Relaxed structures: F-43m BN(100) on P-4m2 Ga2AsP(001) [zincblende (100)]

10 cells of BN(100) on 4 of Ga2AsP(001), with [012] along [010]; the film is strained by −3.1% and −3.1% in the plane and +1.4% along its normal. The learned potential PET-MAD placed the film on the substrate, for up to three pairs of terminations. DFT then relaxed up to 6 Å on each side of the interface, with the rest of the substrate held and the rest of the film rigid, and the same atoms of each slab alone.

The interface (16 As, 80 B, 32 Ga, 80 N and 16 P atoms), relaxed in r2SCAN+rVV10:
224
Lattice="0 7.8245 0 -7.8245 0 0 0 0 50.4" pbc="T T F"
Ga -3.915 1.956 7.413
Ga -0.003 5.868 7.413
P -6.097 1.96 7.53
P -1.734 1.958 7.527
P -5.646 5.87 7.527
P -2.185 5.872 7.53
Ga -5.87 0.002 8.956
Ga -1.961 0.001 8.959
Ga -5.873 3.914 8.959
Ga -1.958 3.914 8.956
As -0.003 0.003 10.419
As -3.916 3.915 10.419
As -0.002 3.91 10.42
As -3.914 7.822 10.42
Ga -3.912 1.956 11.843
Ga 0 1.956 11.843
Ga -3.912 5.868 11.843
Ga 0 5.868 11.843
P -5.868 1.956 13.185
P -1.956 1.956 13.185
P -5.868 5.868 13.185
P -1.956 5.868 13.185
Ga -5.868 0 14.526
Ga -1.956 0 14.526
Ga -5.868 3.912 14.526
Ga -1.956 3.912 14.526
As -3.912 0 15.965
As 0 0 15.965
As -3.912 3.912 15.965
As 0 3.912 15.965
Ga -3.912 1.956 17.404
Ga 0 1.956 17.404
Ga -3.912 5.868 17.404
Ga 0 5.868 17.404
P -5.868 1.956 18.746
P -1.956 1.956 18.746
P -5.868 5.868 18.746
P -1.956 5.868 18.746
Ga -5.868 0 20.087
Ga -1.956 0 20.087
Ga -5.868 3.912 20.087
Ga -1.956 3.912 20.087
As -3.912 0 21.526
As 0 0 21.526
As -3.912 3.912 21.526
As 0 3.912 21.526
Ga -7.765 1.967 22.981
Ga -3.945 1.952 22.965
Ga -7.81 5.864 22.966
Ga -3.913 5.867 22.957
P -1.951 1.966 24.231
P -1.959 5.778 24.272
P -5.852 5.938 24.343
P -5.841 2.016 24.441
Ga -1.685 7.794 25.435
Ga -2.411 3.827 25.648
Ga -5.532 0.032 25.785
Ga -5.978 4.064 25.802
As -7.554 7.536 27.041
As -0.538 3.899 27.128
As -3.296 7.777 27.154
As -4.234 3.742 27.352
Ga -0.402 1.606 28.325
Ga -1.981 5.973 28.329
B -2.897 0.609 29.102
B -4.333 5.032 29.105
B -7.335 6.883 29.114
B -1.107 3.773 29.229
B -5.716 2.258 29.328
N -1.639 1.007 29.725
N -6.947 1.817 29.768
N -2.29 3.361 29.842
N -3.198 5.636 29.784
N -0.714 6.472 29.766
N -3.909 0.224 29.934
N -7.807 4.128 29.935
N -5.447 4.875 29.889
N -6.253 7.22 29.861
N -4.636 2.542 30.001
B -6.593 0.565 30.747
B -1.957 2.189 30.74
B -3.541 6.853 30.74
B -1.166 7.643 30.71
B -4.257 1.356 30.833
B -7.402 2.997 30.797
B -5.06 3.745 30.813
B -2.716 4.496 30.762
B -0.346 5.29 30.781
B -5.837 6.054 30.751
N -7.815 0.223 31.637
N -2.316 7.24 31.649
N -5.464 0.977 31.705
N -3.085 1.781 31.709
N -0.754 2.533 31.67
N -6.239 3.34 31.715
N -3.874 4.123 31.705
N -1.547 4.927 31.686
N -7.018 5.687 31.698
N -4.672 6.46 31.692
B -2.705 0.599 32.597
B -0.369 1.38 32.591
B -5.848 2.159 32.613
B -3.489 2.95 32.611
B -1.151 3.729 32.593
B -6.628 4.517 32.613
B -4.273 5.296 32.606
B -1.931 6.083 32.595
B -7.41 6.859 32.592
B -5.062 7.63 32.605
N -3.886 0.207 33.515
N -1.539 0.99 33.515
N -7.016 1.772 33.515
N -4.669 2.555 33.515
N -2.321 3.337 33.515
N -7.798 4.12 33.515
N -5.451 4.902 33.515
N -3.104 5.685 33.515
N -0.756 6.467 33.515
N -6.233 7.25 33.515
B -6.625 0.599 34.431
B -4.277 1.381 34.431
B -1.93 2.164 34.431
B -7.407 2.946 34.431
B -5.06 3.728 34.431
B -2.712 4.511 34.431
B -0.365 5.293 34.431
B -5.842 6.076 34.431
B -3.495 6.858 34.431
B -1.148 7.641 34.431
N -7.798 0.207 35.346
N -5.451 0.99 35.346
N -3.104 1.772 35.346
N -0.756 2.555 35.346
N -6.233 3.337 35.346
N -3.886 4.12 35.346
N -1.539 4.902 35.346
N -7.016 5.685 35.346
N -4.669 6.467 35.346
N -2.321 7.25 35.346
B -2.712 0.599 36.262
B -0.365 1.381 36.262
B -5.842 2.164 36.262
B -3.495 2.946 36.262
B -1.148 3.728 36.262
B -6.625 4.511 36.262
B -4.277 5.293 36.262
B -1.93 6.076 36.262
B -7.407 6.858 36.262
B -5.06 7.641 36.262
N -3.886 0.207 37.178
N -1.539 0.99 37.178
N -7.016 1.772 37.178
N -4.669 2.555 37.178
N -2.321 3.337 37.178
N -7.798 4.12 37.178
N -5.451 4.902 37.178
N -3.104 5.685 37.178
N -0.756 6.467 37.178
N -6.233 7.25 37.178
B -6.625 0.599 38.093
B -4.277 1.381 38.093
B -1.93 2.164 38.093
B -7.407 2.946 38.093
B -5.06 3.728 38.093
B -2.712 4.511 38.093
B -0.365 5.293 38.093
B -5.842 6.076 38.093
B -3.495 6.858 38.093
B -1.148 7.641 38.093
N -7.798 0.207 39.009
N -5.451 0.99 39.009
N -3.104 1.772 39.009
N -0.756 2.555 39.009
N -6.233 3.337 39.009
N -3.886 4.12 39.009
N -1.539 4.902 39.009
N -7.016 5.685 39.009
N -4.669 6.467 39.009
N -2.321 7.25 39.009
B -2.713 0.598 39.911
B -0.365 1.38 39.912
B -5.843 2.163 39.911
B -3.495 2.945 39.912
B -1.148 3.728 39.911
B -6.625 4.51 39.912
B -4.278 5.293 39.911
B -1.93 6.075 39.912
B -7.408 6.858 39.911
B -5.06 7.64 39.912
N -3.879 0.21 40.83
N -1.548 0.988 40.829
N -7.008 1.775 40.83
N -4.677 2.553 40.829
N -2.314 3.34 40.83
N -7.807 4.118 40.829
N -5.443 4.905 40.83
N -3.112 5.683 40.829
N -0.749 6.47 40.83
N -6.242 7.247 40.829
B -6.624 0.598 41.747
B -4.278 1.382 41.748
B -1.929 2.163 41.747
B -7.408 2.947 41.748
B -5.059 3.728 41.747
B -2.713 4.511 41.748
B -0.365 5.293 41.747
B -5.843 6.076 41.748
B -3.494 6.858 41.747
B -1.148 7.641 41.748
N -7.793 0.194 42.669
N -5.456 1.004 42.668
N -3.098 1.759 42.669
N -0.761 2.569 42.668
N -6.228 3.324 42.669
N -3.891 4.134 42.668
N -1.534 4.889 42.669
N -7.021 5.698 42.668
N -4.663 6.454 42.669
N -2.326 7.263 42.668
B -0.366 1.382 43.078
B -3.496 2.947 43.078
B -6.626 4.512 43.078
B -1.931 6.077 43.078
B -5.061 7.642 43.078

The interface (16 As, 80 B, 32 Ga, 80 N and 16 P atoms), relaxed in r2SCAN+rVV10:
224
Lattice="0 7.8245 0 -7.8245 0 0 0 0 50.4" pbc="T T F"
Ga -3.915 1.956 6.629
Ga -0.003 5.868 6.629
P -6.097 1.96 6.746
P -1.734 1.958 6.744
P -5.646 5.87 6.744
P -2.185 5.872 6.746
Ga -5.87 0.002 8.172
Ga -1.961 0.001 8.175
Ga -5.873 3.914 8.175
Ga -1.958 3.914 8.172
As -0.003 0.003 9.635
As -3.916 3.915 9.635
As -0.002 3.91 9.636
As -3.914 7.822 9.636
Ga -3.912 1.956 11.06
Ga 0 1.956 11.06
Ga -3.912 5.868 11.06
Ga 0 5.868 11.06
P -5.868 1.956 12.401
P -1.956 1.956 12.401
P -5.868 5.868 12.401
P -1.956 5.868 12.401
Ga -5.868 0 13.743
Ga -1.956 0 13.743
Ga -5.868 3.912 13.743
Ga -1.956 3.912 13.743
As -3.912 0 15.182
As 0 0 15.182
As -3.912 3.912 15.182
As 0 3.912 15.182
Ga -3.912 1.956 16.621
Ga 0 1.956 16.621
Ga -3.912 5.868 16.621
Ga 0 5.868 16.621
P -5.868 1.956 17.962
P -1.956 1.956 17.962
P -5.868 5.868 17.962
P -1.956 5.868 17.962
Ga -5.868 0 19.304
Ga -1.956 0 19.304
Ga -5.868 3.912 19.304
Ga -1.956 3.912 19.304
As -3.912 0 20.743
As 0 0 20.743
As -3.912 3.912 20.743
As 0 3.912 20.743
Ga -3.906 1.947 22.207
Ga -0.009 1.944 22.174
Ga -3.906 5.879 22.174
Ga -0.009 5.879 22.208
P -5.897 1.949 23.515
P -1.93 1.958 23.543
P -5.842 5.878 23.517
P -1.986 5.868 23.542
Ga -5.871 3.912 24.847
Ga -5.87 0.003 24.887
Ga -1.958 0.001 24.905
Ga -1.961 3.913 24.914
As -3.937 3.489 26.309
As -7.809 4.328 26.307
As -3.91 0.176 26.429
As -0.008 7.636 26.419
Ga -7.566 2.115 27.064
Ga -4.187 5.696 27.076
N -3.58 0.725 28.754
N -6.722 2.295 28.802
N -1.975 3.9 28.822
N -5.055 5.509 28.801
N -0.377 7.079 28.761
B -3.865 1.686 29.737
B -0.09 6.117 29.741
B -0.713 0.123 29.795
B -6.366 1.357 29.81
B -1.683 2.97 29.786
B -7.005 3.292 29.776
B -4.771 4.511 29.775
B -2.271 4.83 29.785
B -5.412 6.447 29.81
B -3.245 7.683 29.793
N -5.116 1.548 30.63
N -2.764 2.32 30.626
N -0.412 3.121 30.64
N -5.887 3.901 30.606
N -3.541 4.683 30.64
N -1.192 5.481 30.626
N -6.661 6.251 30.631
N -1.979 7.814 30.634
N -7.45 0.764 30.66
N -4.329 7.038 30.661
B -4.728 0.381 31.572
B -2.351 1.167 31.556
B -0.034 1.941 31.569
B -5.483 2.728 31.554
B -3.164 3.499 31.557
B -0.787 4.305 31.557
B -6.292 5.072 31.555
B -3.919 5.861 31.57
B -1.601 6.636 31.556
B -7.046 7.423 31.572
N -3.539 0.775 32.473
N -1.193 1.556 32.483
N -6.669 2.339 32.469
N -4.325 3.118 32.474
N -1.975 3.901 32.467
N -7.451 4.684 32.475
N -5.107 5.463 32.47
N -2.759 6.246 32.483
N -0.412 7.027 32.471
N -5.887 7.814 32.489
B -0.802 0.38 33.388
B -6.279 1.162 33.388
B -3.932 1.945 33.388
B -1.584 2.727 33.388
B -7.061 3.51 33.388
B -4.714 4.292 33.388
B -2.367 5.075 33.388
B -0.019 5.857 33.388
B -5.497 6.639 33.388
B -3.149 7.422 33.388
N -7.453 0.771 34.304
N -5.105 1.554 34.304
N -2.758 2.336 34.304
N -0.411 3.119 34.304
N -5.888 3.901 34.304
N -3.54 4.683 34.304
N -1.193 5.466 34.304
N -6.67 6.248 34.304
N -4.323 7.031 34.304
N -1.976 7.813 34.304
B -4.714 0.38 35.219
B -2.367 1.162 35.219
B -0.019 1.945 35.219
B -5.497 2.727 35.219
B -3.149 3.51 35.219
B -0.802 4.292 35.219
B -6.279 5.075 35.219
B -3.932 5.857 35.219
B -1.584 6.639 35.219
B -7.061 7.422 35.219
N -3.54 0.771 36.135
N -1.193 1.554 36.135
N -6.67 2.336 36.135
N -4.323 3.119 36.135
N -1.976 3.901 36.135
N -7.453 4.683 36.135
N -5.105 5.466 36.135
N -2.758 6.248 36.135
N -0.411 7.031 36.135
N -5.888 7.813 36.135
B -0.802 0.38 37.05
B -6.279 1.162 37.05
B -3.932 1.945 37.05
B -1.584 2.727 37.05
B -7.061 3.51 37.05
B -4.714 4.292 37.05
B -2.367 5.075 37.05
B -0.019 5.857 37.05
B -5.497 6.639 37.05
B -3.149 7.422 37.05
N -7.453 0.771 37.966
N -5.105 1.554 37.966
N -2.758 2.336 37.966
N -0.411 3.119 37.966
N -5.888 3.901 37.966
N -3.54 4.683 37.966
N -1.193 5.466 37.966
N -6.67 6.248 37.966
N -4.323 7.031 37.966
N -1.976 7.813 37.966
B -4.714 0.38 38.881
B -2.367 1.162 38.881
B -0.019 1.945 38.881
B -5.497 2.727 38.881
B -3.149 3.51 38.881
B -0.802 4.292 38.881
B -6.279 5.075 38.881
B -3.932 5.857 38.881
B -1.584 6.639 38.881
B -7.061 7.422 38.881
N -3.541 0.772 39.794
N -1.193 1.554 39.801
N -6.671 2.337 39.794
N -4.323 3.119 39.801
N -1.976 3.901 39.794
N -7.453 4.684 39.801
N -5.106 5.466 39.794
N -2.758 6.249 39.801
N -0.411 7.031 39.794
N -5.888 7.814 39.801
B -0.796 0.365 40.696
B -6.284 1.178 40.696
B -3.925 1.93 40.696
B -1.59 2.743 40.696
B -7.055 3.495 40.696
B -4.72 4.308 40.696
B -2.361 5.06 40.696
B -0.025 5.873 40.696
B -5.49 6.625 40.696
B -3.155 7.438 40.696
N -7.454 0.771 41.632
N -5.105 1.554 41.632
N -2.759 2.336 41.632
N -0.41 3.119 41.632
N -5.889 3.901 41.632
N -3.54 4.684 41.632
N -1.194 5.466 41.632
N -6.67 6.249 41.632
N -4.324 7.031 41.632
N -1.975 7.814 41.632
B -4.961 0.298 42.482
B -2.122 1.244 42.48
B -0.266 1.863 42.482
B -5.252 2.809 42.48
B -3.396 3.428 42.482
B -0.557 4.373 42.48
B -6.526 4.993 42.482
B -3.687 5.938 42.48
B -1.831 6.558 42.482
B -6.816 7.503 42.48
N -1.197 1.559 43.452
N -4.327 3.123 43.452
N -7.456 4.688 43.452
N -2.762 6.253 43.452
N -5.891 7.818 43.452

The strained slab of F-43m BN(100) alone (80 B and 80 N atoms), relaxed in r2SCAN+rVV10:
160
Lattice="0 7.8245 0 -7.8245 0 0 0 0 28" pbc="T T F"
N -3.582 0.765 6.701
N -6.711 2.331 6.698
N -2.015 3.893 6.7
N -5.146 5.459 6.698
N -0.449 7.022 6.702
B -0.758 0.128 7.64
B -6.402 1.402 7.638
B -3.89 1.694 7.641
B -1.705 2.968 7.642
B -7.02 3.259 7.638
B -4.835 4.532 7.638
B -2.325 4.822 7.639
B -0.14 6.093 7.642
B -5.453 6.389 7.638
B -3.27 7.662 7.641
N -7.491 0.765 8.506
N -5.147 1.545 8.504
N -2.797 2.33 8.506
N -0.449 3.114 8.507
N -5.928 3.897 8.504
N -3.581 4.676 8.505
N -1.234 5.458 8.506
N -6.707 6.242 8.505
N -4.362 7.026 8.505
N -2.014 7.806 8.506
B -4.763 0.371 9.43
B -2.393 1.16 9.43
B -0.074 1.934 9.43
B -5.524 2.725 9.428
B -3.2 3.5 9.43
B -0.831 4.29 9.433
B -6.331 5.065 9.431
B -3.958 5.855 9.429
B -1.636 6.628 9.431
B -7.089 7.418 9.431
N -3.579 0.765 10.341
N -1.234 1.547 10.344
N -6.711 2.33 10.338
N -4.362 3.112 10.341
N -2.017 3.894 10.342
N -7.492 4.676 10.343
N -5.143 5.46 10.339
N -2.797 6.242 10.343
N -0.451 7.024 10.341
N -5.925 7.807 10.341
B -0.841 0.373 11.254
B -6.319 1.156 11.254
B -3.971 1.938 11.254
B -1.624 2.721 11.254
B -7.101 3.503 11.254
B -4.754 4.286 11.254
B -2.406 5.068 11.254
B -0.059 5.851 11.254
B -5.536 6.633 11.254
B -3.189 7.415 11.254
N -7.492 0.765 12.169
N -5.145 1.547 12.169
N -2.797 2.33 12.169
N -0.45 3.112 12.169
N -5.927 3.894 12.169
N -3.58 4.677 12.169
N -1.233 5.459 12.169
N -6.71 6.242 12.169
N -4.362 7.024 12.169
N -2.015 7.807 12.169
B -4.754 0.373 13.085
B -2.406 1.156 13.085
B -0.059 1.938 13.085
B -5.536 2.721 13.085
B -3.189 3.503 13.085
B -0.841 4.286 13.085
B -6.319 5.068 13.085
B -3.971 5.851 13.085
B -1.624 6.633 13.085
B -7.101 7.415 13.085
N -3.58 0.765 14
N -1.233 1.547 14
N -6.71 2.33 14
N -4.362 3.112 14
N -2.015 3.894 14
N -7.492 4.677 14
N -5.145 5.459 14
N -2.797 6.242 14
N -0.45 7.024 14
N -5.927 7.807 14
B -0.841 0.373 14.916
B -6.319 1.156 14.916
B -3.971 1.938 14.916
B -1.624 2.721 14.916
B -7.101 3.503 14.916
B -4.754 4.286 14.916
B -2.406 5.068 14.916
B -0.059 5.851 14.916
B -5.536 6.633 14.916
B -3.189 7.415 14.916
N -7.492 0.765 15.831
N -5.145 1.547 15.831
N -2.797 2.33 15.831
N -0.45 3.112 15.831
N -5.927 3.894 15.831
N -3.58 4.677 15.831
N -1.233 5.459 15.831
N -6.71 6.242 15.831
N -4.362 7.024 15.831
N -2.015 7.807 15.831
B -4.754 0.373 16.747
B -2.406 1.156 16.747
B -0.059 1.938 16.747
B -5.536 2.721 16.747
B -3.189 3.503 16.747
B -0.841 4.286 16.747
B -6.319 5.068 16.747
B -3.971 5.851 16.747
B -1.624 6.633 16.747
B -7.101 7.415 16.747
N -3.581 0.765 17.66
N -1.233 1.548 17.667
N -6.71 2.33 17.66
N -4.362 3.113 17.667
N -2.016 3.895 17.66
N -7.492 4.678 17.667
N -5.146 5.46 17.66
N -2.797 6.242 17.667
N -0.451 7.025 17.66
N -5.927 7.807 17.667
B -0.835 0.359 18.561
B -6.324 1.172 18.561
B -3.965 1.924 18.561
B -1.629 2.737 18.561
B -7.095 3.489 18.561
B -4.759 4.301 18.561
B -2.4 5.053 18.561
B -0.064 5.866 18.561
B -5.53 6.618 18.561
B -3.194 7.431 18.561
N -7.493 0.764 19.497
N -5.144 1.547 19.498
N -2.799 2.329 19.497
N -0.45 3.112 19.498
N -5.928 3.894 19.497
N -3.579 4.677 19.498
N -1.234 5.459 19.497
N -6.709 6.242 19.498
N -4.364 7.024 19.497
N -2.014 7.807 19.498
B -5 0.292 20.348
B -2.161 1.237 20.346
B -0.306 1.857 20.348
B -5.291 2.802 20.346
B -3.435 3.421 20.348
B -0.596 4.367 20.346
B -6.565 4.986 20.348
B -3.726 5.932 20.346
B -1.871 6.551 20.348
B -6.856 7.497 20.346
N -1.236 1.552 21.317
N -4.366 3.117 21.317
N -7.496 4.682 21.317
N -2.801 6.247 21.317
N -5.931 7.812 21.317
